Relaxed surfaces of Cd4SeTe3 (Pmn21)

Miller indices refer to the conventional cell with roughly a = 9.1 Å, b = 7.8 Å, c = 7.4 Å. A slab's termination, or an adsorbate's site, needn't be the most stable one. Unless it was free, the lattice is the bulk crystal's, which may come from another functional.

A (100) slab (16 Cd, 4 Se and 12 Te atoms), relaxed in r2SCAN+rVV10 with the first 16 atoms held:
32
Lattice="7.4278 0 0 0 7.8396 0 0 0 30.324" pbc="T T F"
Cd 3.685 5.269 11.721
Te 2.793 2.596 11.795
Te 6.507 5.243 11.82
Cd 7.399 2.57 11.894
Cd 3.863 1.344 14.073
Se 6.516 1.331 14.073
Te 2.802 6.571 14.073
Cd 7.409 6.674 14.073
Cd 7.399 2.57 16.251
Te 6.507 5.243 16.325
Te 2.793 2.596 16.35
Cd 3.685 5.269 16.424
Cd 3.695 1.165 18.603
Te 6.516 1.268 18.603
Cd 0.149 6.496 18.603
Se 2.802 6.508 18.603
Te 6.562 5.384 7.043
Te 2.863 2.459 7.061
Cd 0.287 3.023 7.85
Cd 4.012 4.814 7.93
Cd 3.627 1.219 9.448
Cd 0.107 6.427 9.45
Se 2.792 6.502 9.543
Te 6.486 1.231 9.594
Cd 3.66 5.325 20.842
Te 2.806 2.603 20.866
Te 6.516 5.238 20.89
Cd 7.388 2.541 20.993
Cd 4.178 0.871 22.573
Cd 0.35 7.076 22.582
Se 6.6 1.427 23.232
Te 2.903 6.397 23.324

A (110) slab (16 Cd, 4 Se and 12 Te atoms), relaxed in r2SCAN+rVV10:
32
Lattice="7.4278 0 0 0 11.982 0 0 0 25.1912" pbc="T T F"
Te 2.825 2.651 6.987
Te 6.527 11.867 7.495
Cd 0.265 2.343 7.936
Cd 3.952 0.497 8.273
Te 2.824 6.98 8.289
Cd 3.676 4.41 9.013
Se 6.413 4.248 9.233
Cd 0.33 6.488 9.26
Cd 0.071 11.127 10.004
Se 2.747 11.079 10.138
Cd 3.573 8.521 10.484
Te 6.433 8.549 10.592
Te 2.71 3.407 11.514
Cd 7.287 3.416 11.638
Cd 3.592 0.748 12.037
Te 6.437 0.769 12.1
Te 2.723 7.787 13.091
Cd 7.306 7.807 13.154
Cd 3.573 5.139 13.553
Te 6.423 5.149 13.677
Te 2.719 0.006 14.599
Cd 7.287 0.035 14.707
Se 6.461 9.459 15.053
Cd 3.785 9.411 15.187
Cd 4.044 2.068 15.931
Se 2.699 4.308 15.958
Cd 7.39 4.146 16.178
Te 6.538 1.576 16.902
Cd 0.238 8.059 16.919
Cd 3.979 6.213 17.255
Te 2.813 8.67 17.696
Te 6.539 5.904 18.204

A (010) slab (16 Cd, 4 Se and 12 Te atoms), relaxed in r2SCAN+rVV10:
32
Lattice="7.4278 0 0 0 9.0614 0 0 0 27.4122" pbc="T T F"
Te 6.629 2.279 6.912
Te 6.629 6.782 6.912
Cd 4.106 2.166 7.894
Cd 4.106 6.895 7.894
Cd 0 0 8.327
Se 2.747 0 8.51
Te 2.725 4.531 8.516
Cd 7.234 4.531 8.477
Cd 3.611 0 11.041
Te 6.447 0 10.997
Se 6.446 4.531 11.041
Cd 3.786 4.531 11.148
Cd 7.318 2.355 12.295
Cd 7.318 6.706 12.295
Te 2.714 2.268 12.433
Te 2.714 6.793 12.433
Te 6.428 2.262 14.979
Te 6.428 6.799 14.979
Cd 3.604 2.176 15.117
Cd 3.604 6.886 15.117
Cd 0.073 0 16.264
Se 2.732 0 16.371
Te 2.733 4.531 16.415
Cd 7.325 4.531 16.371
Cd 3.52 0 18.935
Te 6.439 0 18.896
Se 6.461 4.531 18.902
Cd 3.713 4.531 19.085
Cd 0.392 2.364 19.518
Cd 0.392 6.697 19.518
Te 2.915 2.251 20.5
Te 2.915 6.81 20.5

A (120) slab (24 Cd, 6 Se and 18 Te atoms), relaxed in r2SCAN+rVV10:
48
Lattice="7.4278 0 0 0 19.7457 0 0 0 24.5283" pbc="T T F"
Se 6.513 1.451 7.151
Te 2.788 4.369 7.269
Cd 4.108 2.024 7.833
Te 6.518 9.329 7.848
Cd 0.276 3.546 8.031
Te 2.803 12.116 8.202
Te 6.545 16.96 8.539
Cd 3.943 9.668 8.77
Cd 0.222 11.562 9.006
Te 2.67 0.019 9.189
Cd 7.182 19.621 9.169
Cd 4.049 17.374 9.533
Cd 3.565 5.275 9.806
Te 6.427 5.247 9.858
Cd 0.047 7.886 10.04
Se 2.727 7.808 10.173
Cd 3.764 12.978 10.683
Se 6.449 13.031 10.816
Cd 7.311 15.606 10.843
Te 2.724 15.582 11.178
Cd 3.564 0.982 11.694
Te 6.421 1.007 11.676
Te 2.712 3.671 12.004
Cd 7.289 3.694 12.03
Cd 3.575 8.781 12.499
Te 6.426 8.804 12.524
Cd 7.278 11.493 12.835
Te 2.707 11.468 12.853
Te 6.438 16.639 13.351
Cd 3.597 16.614 13.686
Se 2.735 19.19 13.712
Cd 0.05 19.243 13.846
Se 6.441 4.667 14.355
Cd 3.761 4.588 14.488
Te 2.714 7.228 14.671
Cd 7.279 7.199 14.722
Cd 0.335 14.847 14.995
Te 6.384 12.456 15.339
Cd 3.468 12.6 15.36
Cd 3.936 0.913 15.523
Cd 0.229 2.807 15.758
Te 2.831 15.261 15.99
Te 6.517 0.359 16.326
Cd 3.99 8.929 16.497
Te 2.804 3.146 16.68
Cd 0.394 10.451 16.695
Te 6.502 8.106 17.259
Se 2.799 11.024 17.378

A (100) slab (32 Cd, 8 Se and 24 Te atoms), relaxed in r2SCAN+rVV10:
64
Lattice="7.4278 0 0 0 15.6793 0 0 0 32.6759" pbc="T T F"
Te 2.869 10.328 7.101
Te 6.56 13.24 7.087
Cd 0.319 10.915 7.921
Cd 4.038 12.648 8.012
Te 6.595 1.468 9.284
Se 2.856 6.412 9.35
Cd 3.524 8.945 9.449
Cd 0.004 14.485 9.448
Te 6.421 9.118 9.61
Se 2.74 14.31 9.61
Cd 4.066 0.838 10.063
Cd 0.466 6.814 10.106
Cd 3.648 5.37 11.604
Cd 7.35 2.444 11.776
Te 2.766 2.634 11.754
Te 6.471 5.184 11.832
Te 2.725 10.404 11.774
Cd 3.606 13.074 11.832
Te 6.45 13.136 11.774
Cd 7.319 10.456 11.96
Se 6.458 1.344 14.032
Te 2.743 6.541 14.035
Cd 3.796 1.397 14.063
Cd 7.34 6.645 14.087
Cd 3.794 9.153 14.055
Se 6.451 9.153 14.1
Te 2.737 14.446 14.128
Cd 7.336 14.522 14.061
Cd 7.341 2.572 16.213
Te 2.732 10.436 16.324
Cd 7.336 10.4 16.273
Te 6.447 13.076 16.312
Te 2.733 2.604 16.364
Te 6.446 5.243 16.352
Cd 3.622 5.279 16.403
Cd 3.627 13.108 16.463
Te 6.451 1.233 18.548
Cd 3.622 1.158 18.615
Cd 0.08 6.526 18.621
Se 2.737 6.526 18.575
Cd 3.627 9.034 18.588
Te 6.456 9.138 18.641
Cd 0.083 14.283 18.612
Se 2.744 14.335 18.644
Cd 3.606 5.223 20.716
Cd 7.32 2.605 20.844
Te 2.757 10.496 20.844
Te 2.736 2.543 20.901
Te 6.439 5.275 20.901
Te 6.48 13.045 20.922
Cd 3.636 13.235 20.899
Cd 7.362 10.309 21.072
Cd 4.18 8.865 22.569
Cd 0.352 14.841 22.613
Se 6.454 1.369 23.066
Te 2.707 6.561 23.066
Cd 3.717 1.194 23.228
Cd 7.238 6.734 23.227
Se 6.57 9.267 23.326
Te 2.881 14.212 23.392
Cd 0.324 3.031 24.664
Cd 4.033 4.764 24.755
Te 2.846 2.44 25.589
Te 6.583 5.352 25.575
